Relaxed structures: Ia-3 Sc2O3(100) on Fm-3m CsF(100)

1 cell of Sc2O3(100) on 5 of CsF(100), with [010] along [01-3]; the film is strained by −4.4% and −4.4% in the plane and +3.8% along its normal. The learned potential PET-MAD placed the film on the substrate, for up to three pairs of terminations. DFT then relaxed up to 6 Å on each side of the interface, with the rest of the substrate held and the rest of the film rigid, and the same atoms of each slab alone.

The interface (35 Cs, 35 F, 96 O and 64 Sc atoms), relaxed in r2SCAN+rVV10:
230
Lattice="4.2077 8.4155 0 -8.4155 4.2077 0 0 0 56" pbc="T T F"
Cs -0.002 0.002 7.185
Cs -4.21 4.209 7.185
Cs -0.002 4.209 7.185
Cs -4.21 8.417 7.185
Cs -0.002 8.417 7.185
F -2.109 2.104 7.296
F -6.317 6.312 7.296
F -2.109 6.312 7.296
F 2.099 6.312 7.296
F -2.109 10.52 7.296
F -0.001 0.008 10.129
F -4.209 4.216 10.129
F -0.001 4.216 10.129
F -4.209 8.424 10.129
F -0.001 8.424 10.129
Cs -2.097 2.112 10.199
Cs -6.305 6.32 10.199
Cs -2.097 6.32 10.199
Cs 2.111 6.32 10.199
Cs -2.097 10.527 10.199
Cs 0 0 13.188
F -2.104 2.104 13.188
Cs -4.208 4.208 13.188
Cs 0 4.208 13.188
F -6.312 6.312 13.188
F -2.104 6.312 13.188
F 2.104 6.312 13.188
Cs -4.208 8.415 13.188
Cs 0 8.415 13.188
F -2.104 10.519 13.188
F 0 0 16.163
Cs -2.104 2.104 16.163
F -4.208 4.208 16.163
F 0 4.208 16.163
Cs -6.312 6.312 16.163
Cs -2.104 6.312 16.163
Cs 2.104 6.312 16.163
F -4.208 8.415 16.163
F 0 8.415 16.163
Cs -2.104 10.519 16.163
Cs 0 0 19.139
F -2.104 2.104 19.139
Cs -4.208 4.208 19.139
Cs 0 4.208 19.139
F -6.312 6.312 19.139
F -2.104 6.312 19.139
F 2.104 6.312 19.139
Cs -4.208 8.415 19.139
Cs 0 8.415 19.139
F -2.104 10.519 19.139
Cs -2.203 2.146 21.948
F -4.243 4.225 22.044
F 4.182 8.412 22.015
F -0.012 4.158 22.08
Cs -6.235 6.397 22.126
F -4.198 8.435 22.122
F -0.041 8.418 22.077
Cs -2.174 10.462 22.067
Cs 2.043 6.297 22.287
Cs -2.056 6.309 22.518
Cs -0.303 0.776 24.724
Cs -4.155 3.794 24.91
F 1.382 9.813 25.655
F -6.192 5.721 25.803
F -2.77 6.131 25.861
F 2.737 6.733 25.982
Cs -3.498 8.668 26.227
F -3.044 11.626 26.319
O -1.666 3.774 26.416
Cs -0.053 7.696 26.577
Cs 1.161 4.144 26.774
Sc -2.088 2.171 27.475
Sc -6.339 4.641 27.574
Sc -2.494 5.146 27.711
Sc 3.573 7.211 27.811
O -0.7 0.888 28.036
O -4.541 4.291 28.203
O -0.756 5.813 28.604
O -4.511 9.581 28.565
O 0.717 9.83 28.644
O -6.583 6.22 28.737
O -1.773 8.925 28.659
O -3.329 6.604 28.901
O -2.115 3.578 29.045
O 1.966 6.993 28.95
O -3.144 11.932 28.967
Sc -3.938 3.031 29.85
Sc -1.672 7.341 29.797
Sc -2.849 10.051 29.817
Sc -4.902 6.057 29.932
Sc 0.41 1.05 29.966
Sc 1.532 8.639 30.012
Sc -0.709 4.503 30.138
Sc 2.598 5.369 30.068
O -0.297 2.714 30.986
O -5.231 7.737 30.973
O 0.088 7.785 31.009
O -1.441 11.012 30.969
O -4.021 4.682 31.231
O 3.199 8.618 31.245
O 0.989 4.979 31.273
O -2.42 8.571 31.326
O -4.483 10.257 31.312
O -3.159 1.817 31.362
O -6.556 5.451 31.363
O -1.572 5.749 31.352
Sc 1.445 3.103 32.14
Sc -0.703 9.411 32.136
Sc -1.457 1.904 32.493
Sc -5.639 4 32.46
Sc 0.076 6.413 32.516
Sc -4.079 8.515 32.495
Sc -2.811 5.203 32.849
Sc 3.549 7.328 32.853
O -2.371 3.324 33.622
O -7.336 3.904 33.624
O 1.773 6.513 33.624
O -3.193 7.093 33.623
O 0.184 2.606 33.706
O -5.747 7.81 33.706
O -0.328 8.126 33.707
O -1.028 10.706 33.707
O -4.51 4.829 34.023
O -1.053 5.588 34.023
O 2.798 8.923 34.023
O -4.153 9.908 34.023
Sc 0.375 1.001 35.043
Sc -3.834 3.106 35.044
Sc -0.832 3.847 35.044
Sc 2.479 5.209 35.044
Sc -4.731 6.57 35.044
Sc -1.729 7.314 35.044
Sc 1.273 8.056 35.044
Sc -2.628 10.778 35.044
O 0.694 4.716 36.064
O -6.257 5.702 36.064
O -2.407 9.037 36.064
O 1.05 9.795 36.064
O -2.432 3.917 36.381
O -3.131 6.499 36.38
O 2.288 6.813 36.381
O -3.644 12.018 36.381
O -0.331 2.304 36.463
O -5.298 2.885 36.464
O -0.265 7.533 36.465
O -5.232 8.111 36.464
Sc 1.426 3.105 37.249
Sc -0.678 9.417 37.25
Sc -2.024 2.199 37.598
Sc -6.232 4.304 37.598
Sc 0.669 6.114 37.598
Sc -3.54 8.218 37.598
Sc -2.781 5.209 37.947
Sc 3.531 7.313 37.947
O -1.089 0.781 38.732
O -4.538 4.409 38.733
O -1.025 6.008 38.733
O -4.475 9.636 38.731
O 1.076 4.394 38.816
O -6.64 6.022 38.816
O -1.92 8.917 38.815
O 0.564 9.914 38.815
O -2.049 3.597 39.132
O -3.514 6.819 39.132
O 1.802 6.933 39.133
O -3.157 11.899 39.132
Sc 0.375 1.002 40.153
Sc -3.833 3.105 40.153
Sc -0.524 4.466 40.153
Sc 2.478 5.21 40.153
Sc -5.039 5.952 40.153
Sc -1.729 7.312 40.153
Sc 1.581 8.674 40.153
Sc -2.936 10.159 40.153
O -0.303 2.725 41.173
O -5.261 7.691 41.173
O 0.055 7.805 41.173
O -1.41 11.027 41.173
O -4.023 4.709 41.49
O -1.541 5.707 41.49
O 3.181 8.603 41.489
O -4.535 10.229 41.49
O -3.128 1.8 41.573
O 1.014 4.989 41.573
O -6.577 5.429 41.574
O -2.435 8.615 41.572
Sc -0.693 9.425 42.337
Sc 1.454 3.103 42.385
Sc -1.438 1.922 42.672
Sc -5.695 4.017 42.713
Sc 0.163 6.399 42.691
Sc -4.164 8.51 42.693
Sc -2.798 5.143 43.022
Sc 3.591 7.317 43.084
O -3.24 7.022 43.729
O 0.199 2.541 43.874
O -7.325 3.939 43.899
O 1.859 6.522 43.928
O -0.294 8.118 43.919
O -1.054 10.701 43.921
O -2.394 3.322 43.971
O -5.76 7.854 43.961
O 2.787 8.987 44.133
O -4.565 4.837 44.212
O -1.026 5.58 44.153
O -4.051 9.825 44.18
Sc -1.806 7.258 44.957
Sc -0.676 3.776 45.092
Sc -4.039 3.103 45.231
Sc 1.352 8.185 45.158
Sc -4.93 6.548 45.26
Sc -2.752 10.816 45.339
Sc 0.217 0.903 45.468
Sc 2.689 5.541 45.572
O -4.43 11.564 46.083
O 0.76 4.74 46.156
O -2.235 8.888 46.23
O 0.801 9.807 46.195
O -6.453 5.806 46.265
O -2.966 6.208 46.372
O -0.525 2.465 46.589
O -5.447 2.891 46.722
O 1.419 7.072 46.769
O -5.024 8.124 46.832
Sc 1.226 3.228 47.378
Sc -0.671 9.537 47.377
Sc -3.14 7.678 47.559
Sc 0.179 6.039 47.809
O -1.205 7.693 48.319
O 0.804 4.547 48.795

The strained slab of Ia-3 Sc2O3(100) alone (96 O and 64 Sc atoms), relaxed in r2SCAN+rVV10:
160
Lattice="4.2077 8.4155 0 -8.4155 4.2077 0 0 0 35.84" pbc="T T F"
O -2.143 3.778 6.709
O -0.147 0.634 7.211
Sc -1.523 2.278 7.682
Sc -6.629 4.841 7.958
Sc -2.583 5.086 8.133
Sc 3.532 7.19 8.127
O -4.741 4.391 8.678
O 1.458 9.667 8.75
O -4.311 9.635 8.791
O -0.824 5.849 8.919
O -6.803 6.31 9.144
O -2.113 3.577 9.347
O -3.316 6.71 9.252
O 2.07 6.923 9.322
O -3.325 12.05 9.288
O -1.107 9.379 9.441
Sc -4.035 2.745 9.91
Sc -1.576 7.405 10.047
Sc -4.847 5.966 10.25
Sc -2.808 10.135 10.183
Sc -5.725 9.42 10.277
Sc -0.678 4.536 10.415
Sc 1.498 8.536 10.351
Sc 0.443 1.057 10.551
O -5.207 7.685 11.298
O -1.501 11.119 11.327
O -0.33 2.735 11.358
O 0.066 7.742 11.383
O 1.042 4.994 11.535
O -3.209 1.795 11.582
O -4.011 4.689 11.565
O -1.554 5.771 11.636
O -2.442 8.585 11.609
O 3.148 8.607 11.598
O -4.502 10.238 11.594
O -6.54 5.491 11.781
Sc -0.731 9.415 12.426
Sc 1.445 3.168 12.486
Sc -1.518 1.915 12.821
Sc -5.601 4.015 12.82
Sc 0.085 6.391 12.842
Sc -4.074 8.505 12.8
Sc -2.806 5.215 13.133
Sc 3.55 7.306 13.178
O -2.368 3.327 13.943
O -7.333 3.906 13.945
O 1.776 6.515 13.945
O -3.189 7.095 13.944
O 0.187 2.608 14.027
O -5.744 7.813 14.027
O -0.325 8.128 14.028
O -1.024 10.708 14.028
O -4.507 4.832 14.345
O -1.049 5.59 14.344
O 2.801 8.926 14.344
O -4.15 9.911 14.344
Sc 0.378 1.003 15.365
Sc -3.831 3.108 15.365
Sc -0.829 3.85 15.365
Sc 2.482 5.211 15.365
Sc -4.728 6.573 15.365
Sc -1.726 7.317 15.365
Sc 1.276 8.058 15.365
Sc -2.624 10.78 15.365
O 0.698 4.718 16.386
O -6.254 5.704 16.385
O -2.404 9.039 16.385
O 1.054 9.798 16.385
O -2.428 3.92 16.702
O -3.127 6.502 16.701
O 2.292 6.816 16.702
O -3.641 12.021 16.702
O -0.327 2.306 16.785
O -5.295 2.887 16.785
O -0.262 7.535 16.786
O -5.229 8.114 16.785
Sc 1.429 3.108 17.57
Sc -0.675 9.42 17.571
Sc -2.021 2.202 17.919
Sc -6.228 4.306 17.919
Sc 0.672 6.116 17.919
Sc -3.536 8.221 17.919
Sc -2.778 5.212 18.268
Sc 3.534 7.316 18.268
O -1.086 0.784 19.053
O -4.535 4.411 19.054
O 1.079 4.397 19.137
O -6.637 6.024 19.137
O -1.021 6.01 19.054
O -1.916 8.92 19.137
O -4.471 9.638 19.052
O 0.568 9.917 19.136
O -2.046 3.599 19.453
O -3.511 6.822 19.453
O 1.805 6.936 19.453
O -3.153 11.902 19.453
Sc 0.378 1.005 20.474
Sc -3.83 3.107 20.474
Sc -0.52 4.469 20.474
Sc 2.481 5.212 20.474
Sc -5.035 5.954 20.474
Sc -1.726 7.315 20.474
Sc 1.584 8.677 20.474
Sc -2.933 10.162 20.474
O -0.3 2.728 21.494
O -5.258 7.694 21.494
O 0.058 7.808 21.494
O -1.406 11.03 21.495
O -4.02 4.712 21.811
O -1.537 5.709 21.811
O 3.184 8.605 21.81
O -4.532 10.232 21.811
O -3.125 1.802 21.894
O 1.017 4.991 21.894
O -6.574 5.432 21.895
O -2.431 8.618 21.893
Sc 1.457 3.105 22.706
Sc -0.69 9.427 22.658
Sc -1.434 1.925 22.993
Sc -5.692 4.02 23.034
Sc 0.166 6.401 23.012
Sc -4.16 8.512 23.014
Sc -2.795 5.146 23.343
Sc 3.594 7.32 23.405
O -3.237 7.025 24.05
O 0.202 2.544 24.195
O -7.322 3.942 24.22
O 1.862 6.524 24.249
O -0.291 8.12 24.24
O -1.051 10.703 24.242
O -2.39 3.325 24.292
O -5.756 7.857 24.282
O -4.561 4.84 24.533
O -1.023 5.582 24.474
O 2.79 8.99 24.454
O -4.048 9.828 24.501
Sc -1.803 7.26 25.278
Sc -0.673 3.779 25.413
Sc 1.355 8.188 25.479
Sc -4.036 3.106 25.552
Sc -4.926 6.55 25.581
Sc -2.748 10.818 25.66
Sc 0.22 0.905 25.789
Sc 2.693 5.544 25.893
O -4.427 11.566 26.404
O 0.763 4.742 26.477
O 0.804 9.81 26.517
O -6.45 5.808 26.587
O -2.231 8.89 26.551
O -2.962 6.211 26.693
O -0.522 2.468 26.91
O -5.444 2.893 27.043
O 1.422 7.075 27.09
O -5.021 8.127 27.153
Sc 1.23 3.23 27.699
Sc -0.668 9.54 27.698
Sc -3.136 7.68 27.88
Sc 0.183 6.042 28.13
O -1.202 7.696 28.64
O 0.808 4.55 29.116

The interface (35 Cs, 35 F, 96 O and 64 Sc atoms), relaxed in r2SCAN+rVV10:
230
Lattice="4.2077 8.4155 0 -8.4155 4.2077 0 0 0 56" pbc="T T F"
Cs -0.002 0.002 6.725
Cs -4.21 4.209 6.725
Cs -0.002 4.209 6.725
Cs -4.21 8.417 6.725
Cs -0.002 8.417 6.725
F -2.109 2.104 6.836
F -6.317 6.312 6.836
F -2.109 6.312 6.836
F 2.099 6.312 6.836
F -2.109 10.52 6.836
F -0.001 0.008 9.669
Cs -2.097 2.112 9.739
F -4.209 4.216 9.669
F -0.001 4.216 9.669
Cs -6.305 6.32 9.739
Cs -2.097 6.32 9.739
Cs 2.111 6.32 9.739
F -4.209 8.424 9.669
F -0.001 8.424 9.669
Cs -2.097 10.527 9.739
Cs 0 0 12.728
F -2.104 2.104 12.728
Cs -4.208 4.208 12.728
Cs 0 4.208 12.728
F -6.312 6.312 12.728
F -2.104 6.312 12.728
F 2.104 6.312 12.728
Cs -4.208 8.415 12.728
Cs 0 8.415 12.728
F -2.104 10.519 12.728
F 0 0 15.703
Cs -2.104 2.104 15.703
F -4.208 4.208 15.703
F 0 4.208 15.703
Cs -6.312 6.312 15.703
Cs -2.104 6.312 15.703
Cs 2.104 6.312 15.703
F -4.208 8.415 15.703
F 0 8.415 15.703
Cs -2.104 10.519 15.703
Cs 0 0 18.678
F -2.104 2.104 18.678
Cs -4.208 4.208 18.678
Cs 0 4.208 18.678
F -6.312 6.312 18.678
F -2.104 6.312 18.678
F 2.104 6.312 18.678
Cs -4.208 8.415 18.678
Cs 0 8.415 18.678
F -2.104 10.519 18.678
F 0.01 8.402 21.537
Cs -2.13 2.158 21.632
F -0.004 4.14 21.559
F -4.187 4.254 21.558
Cs -2.061 6.236 21.637
Cs 2.12 6.228 21.695
Cs -6.302 6.301 21.699
Cs -2.099 10.576 21.688
F -0.047 0.081 21.802
F -4.142 8.312 21.804
Cs 0.018 8.402 24.46
F 2.221 6.244 24.56
F -2.184 10.557 24.552
Cs -4.158 8.435 24.788
Cs -4.216 12.573 24.782
F -0.664 2.381 26.273
F -3.463 5.994 26.263
F -6.274 6.294 26.304
Cs -4.547 3.39 26.546
Cs 0.362 5.007 26.549
O -1.298 7.76 26.806
O 1.331 9.068 26.805
Sc -1.447 1.446 27.862
Sc -2.72 6.949 27.86
Sc 0.018 8.409 28.171
Sc -6.293 6.301 28.262
O 0.322 1.121 28.885
O -4.49 7.274 28.88
O -1.746 2.967 29.069
O -2.42 5.43 29.071
O 0.658 6.512 29.058
O -0.62 10.304 29.06
O 1.427 3.583 29.39
O -5.595 4.815 29.392
O -1.655 7.894 29.482
O 1.694 8.92 29.482
Sc -3.211 2.237 30.279
Sc -0.201 2.842 30.334
Sc -3.966 5.556 30.334
Sc -0.957 6.163 30.28
Sc -7.247 4.34 30.463
Sc 1.811 7.244 30.503
Sc -5.336 8.265 30.46
Sc -1.771 9.569 30.505
O -3.851 3.877 31.44
O -0.317 4.521 31.441
O 3.56 7.921 31.376
O -3.52 8.892 31.376
O 2.449 5.56 31.683
O -7.528 5.832 31.724
O -5.055 6.774 31.723
O -2.409 11.253 31.685
O -1.706 2.318 31.79
O -2.462 6.08 31.791
O 0.3 7.114 31.778
O -0.259 9.7 31.778
Sc -4.188 10.511 32.536
Sc -2.083 4.199 32.576
Sc -0.759 0.915 32.913
Sc -4.939 3.005 32.927
Sc 0.771 5.394 32.926
Sc -3.409 7.483 32.913
Sc -6.292 6.303 33.308
Sc 0.021 8.407 33.323
O -3.325 3.705 34.143
O 1.71 3.981 34.06
O -5.877 4.418 34.06
O -0.842 4.693 34.143
O -1.734 7.605 34.059
O -3.841 9.218 34.143
O 1.775 9.209 34.06
O -4.534 11.803 34.142
O 0.395 1.714 34.46
O -4.563 6.684 34.459
O 0.754 6.797 34.46
O -0.714 10.018 34.459
Sc -3.134 2.097 35.48
Sc 0.176 3.456 35.48
Sc -7.343 4.2 35.48
Sc -4.342 4.944 35.48
Sc -1.03 6.304 35.48
Sc 2.28 7.665 35.48
Sc -5.239 8.407 35.48
Sc -2.238 9.15 35.48
O -1.35 2.588 36.5
O -2.817 5.809 36.5
O 2.5 5.923 36.5
O -2.459 10.892 36.501
O -5.946 5.011 36.817
O -6.637 7.595 36.818
O -1.222 7.913 36.818
O 1.262 8.902 36.816
O -3.838 3.399 36.901
O -0.329 5 36.9
O 3.813 8.188 36.9
O -3.774 8.625 36.9
Sc -2.083 4.2 37.686
Sc -4.187 10.511 37.686
Sc -1.325 1.191 38.034
Sc -5.533 3.295 38.034
Sc 1.367 5.104 38.034
Sc -2.841 7.207 38.034
Sc -6.291 6.304 38.383
Sc 0.021 8.408 38.383
O 0.37 1.294 39.168
O 0.435 6.522 39.169
O -4.537 7.105 39.169
O -0.394 10.292 39.169
O -1.737 2.906 39.252
O -2.43 5.492 39.251
O -5.429 10.016 39.252
O -2.946 11.005 39.252
O 1.39 3.706 39.569
O -5.557 4.693 39.569
O -1.709 8.026 39.569
O 1.748 8.788 39.568
Sc -3.135 2.096 40.589
Sc -0.134 2.839 40.589
Sc -7.342 4.2 40.589
Sc -4.032 5.561 40.589
Sc -1.032 6.304 40.589
Sc 1.969 7.047 40.589
Sc -5.238 8.409 40.589
Sc -1.928 9.768 40.589
O -3.811 3.819 41.609
O -0.355 4.58 41.61
O 3.495 7.913 41.609
O -3.454 8.9 41.609
O -7.534 5.809 41.926
O -5.05 6.798 41.926
O 0.366 7.114 41.926
O -0.326 9.699 41.926
O -1.67 2.313 42.009
O 2.474 5.503 42.011
O -2.498 6.084 42.009
O -2.433 11.311 42.01
Sc -2.083 4.2 42.766
Sc -4.188 10.512 42.75
Sc -0.731 0.899 43.132
Sc -4.975 3.018 43.145
Sc 0.809 5.38 43.146
Sc -3.436 7.499 43.132
Sc -6.291 6.302 43.475
Sc 0.019 8.407 43.523
O -3.329 3.695 44.343
O 1.758 3.97 44.269
O -5.925 4.426 44.272
O -0.84 4.702 44.343
O -3.938 9.197 44.284
O -4.439 11.824 44.287
O -1.758 7.667 44.384
O 1.796 9.146 44.385
O 0.353 1.786 44.615
O -4.519 6.61 44.616
O 0.705 6.791 44.696
O -0.667 10.023 44.695
Sc -3.071 2.194 45.597
Sc -1.101 6.203 45.597
Sc 2.471 7.455 45.563
Sc -2.434 9.36 45.561
Sc 0.27 3.464 45.68
Sc -4.438 4.932 45.682
Sc -7.456 4.391 45.828
Sc -5.127 8.211 45.828
O -1.401 2.785 46.568
O -2.767 5.606 46.576
O 2.578 5.775 46.591
O -2.542 11.036 46.593
O -5.911 5.05 47.001
O -6.673 7.549 47
O 3.576 8.202 46.995
O -3.537 8.606 46.988
O -3.832 3.174 47.298
O -0.331 5.218 47.29
Sc -2.081 4.193 47.676
Sc -5.71 3.413 48.087
Sc 1.541 4.978 48.086
Sc -4.19 10.513 48.08
O 2.792 5.674 49.277
O -2.756 11.132 49.278

The strained slab of Ia-3 Sc2O3(100) alone (96 O and 64 Sc atoms), relaxed in r2SCAN+rVV10:
160
Lattice="4.2077 8.4155 0 -8.4155 4.2077 0 0 0 35.84" pbc="T T F"
O -1.406 7.773 6.673
O 1.447 9.046 6.673
Sc -1.496 1.324 7.852
Sc -2.668 7.075 7.853
Sc 0.02 8.412 7.855
Sc -6.29 6.302 8.261
O 0.372 1.078 8.667
O -4.537 7.318 8.668
O -1.704 2.95 8.954
O -2.46 5.449 8.955
O 0.672 6.506 8.953
O -0.629 10.308 8.951
O 1.449 3.496 9.384
O -5.614 4.902 9.386
O -1.64 7.882 9.363
O 1.682 8.933 9.362
Sc -3.242 2.281 10.116
Sc -0.922 6.119 10.116
Sc -0.226 2.828 10.269
Sc -7.276 4.306 10.347
Sc -3.939 5.573 10.269
Sc -5.305 8.302 10.346
Sc 1.78 7.249 10.38
Sc -1.738 9.567 10.38
O -3.849 3.888 11.331
O -0.316 4.513 11.332
O 3.548 7.918 11.255
O -3.506 8.898 11.255
O 2.449 5.564 11.567
O -7.532 5.799 11.614
O -5.049 6.81 11.614
O -2.407 11.251 11.567
O -1.717 2.317 11.683
O -2.449 6.083 11.684
O 0.278 7.104 11.662
O -0.235 9.712 11.662
Sc -4.187 10.512 12.421
Sc -2.083 4.2 12.47
Sc -0.764 0.913 12.802
Sc -4.935 3.004 12.813
Sc 0.77 5.397 12.813
Sc -3.401 7.488 12.802
Sc -6.29 6.305 13.187
Sc 0.022 8.409 13.201
O 1.711 3.982 13.946
O -5.876 4.419 13.945
O -1.732 7.607 13.944
O 1.776 9.21 13.945
O -3.324 3.706 14.029
O -0.841 4.694 14.029
O -3.84 9.22 14.028
O -4.533 11.805 14.028
O 0.396 1.716 14.345
O -4.562 6.685 14.345
O 0.755 6.798 14.345
O -0.713 10.019 14.345
Sc -3.133 2.098 15.366
Sc 0.177 3.458 15.366
Sc -7.342 4.201 15.365
Sc -4.341 4.945 15.366
Sc -1.029 6.305 15.366
Sc 2.281 7.666 15.366
Sc -5.238 8.409 15.365
Sc -2.237 9.152 15.366
O -1.349 2.59 16.386
O -2.816 5.811 16.386
O 2.501 5.924 16.386
O -2.458 10.893 16.386
O -5.944 5.012 16.703
O -6.636 7.596 16.703
O -1.221 7.914 16.703
O 1.263 8.904 16.702
O -3.836 3.401 16.787
O -0.328 5.001 16.786
O 3.814 8.19 16.785
O -3.773 8.626 16.785
Sc -2.081 4.201 17.572
Sc -4.186 10.513 17.571
Sc -1.324 1.192 17.92
Sc -5.532 3.297 17.92
Sc 1.368 5.106 17.92
Sc -2.84 7.209 17.919
Sc -6.29 6.306 18.269
Sc 0.022 8.409 18.269
O 0.372 1.295 19.053
O -1.736 2.908 19.137
O -2.429 5.493 19.137
O 0.436 6.523 19.055
O -4.536 7.106 19.054
O -5.428 10.018 19.138
O -0.393 10.294 19.055
O -2.945 11.006 19.138
O 1.391 3.707 19.454
O -5.556 4.695 19.454
O -1.708 8.028 19.454
O 1.75 8.789 19.454
Sc -3.134 2.097 20.474
Sc -0.133 2.84 20.475
Sc -7.341 4.201 20.475
Sc -4.031 5.562 20.475
Sc -1.03 6.305 20.474
Sc 1.97 7.049 20.475
Sc -5.237 8.41 20.475
Sc -1.927 9.769 20.475
O -3.81 3.82 21.495
O -0.354 4.582 21.495
O 3.496 7.915 21.495
O -3.452 8.902 21.495
O -7.533 5.81 21.812
O -5.048 6.8 21.811
O 0.367 7.116 21.812
O -0.324 9.7 21.812
O -1.669 2.315 21.894
O 2.475 5.505 21.896
O -2.497 6.086 21.894
O -2.431 11.313 21.895
Sc -4.187 10.513 22.636
Sc -2.082 4.201 22.651
Sc -0.73 0.901 23.018
Sc -4.974 3.02 23.03
Sc 0.81 5.382 23.031
Sc -3.435 7.501 23.018
Sc -6.29 6.303 23.36
Sc 0.02 8.408 23.408
O -3.328 3.696 24.228
O 1.759 3.972 24.154
O -5.924 4.427 24.157
O -0.839 4.704 24.228
O -3.937 9.198 24.17
O -4.438 11.825 24.172
O -1.757 7.668 24.27
O 1.798 9.148 24.27
O 0.354 1.787 24.5
O -4.518 6.611 24.502
O 0.706 6.793 24.581
O -0.666 10.024 24.58
Sc 2.472 7.456 25.449
Sc -2.433 9.362 25.446
Sc -3.07 2.195 25.483
Sc -1.1 6.204 25.483
Sc 0.271 3.466 25.565
Sc -4.436 4.934 25.567
Sc -7.455 4.393 25.713
Sc -5.126 8.213 25.713
O -1.4 2.787 26.453
O -2.766 5.607 26.462
O 2.579 5.777 26.476
O -2.54 11.037 26.479
O -5.91 5.052 26.886
O -6.672 7.551 26.885
O 3.578 8.203 26.88
O -3.536 8.608 26.873
O -3.83 3.175 27.183
O -0.33 5.219 27.176
Sc -2.079 4.195 27.562
Sc -5.709 3.415 27.972
Sc 1.542 4.979 27.971
Sc -4.189 10.514 27.966
O 2.793 5.675 29.162
O -2.755 11.133 29.163
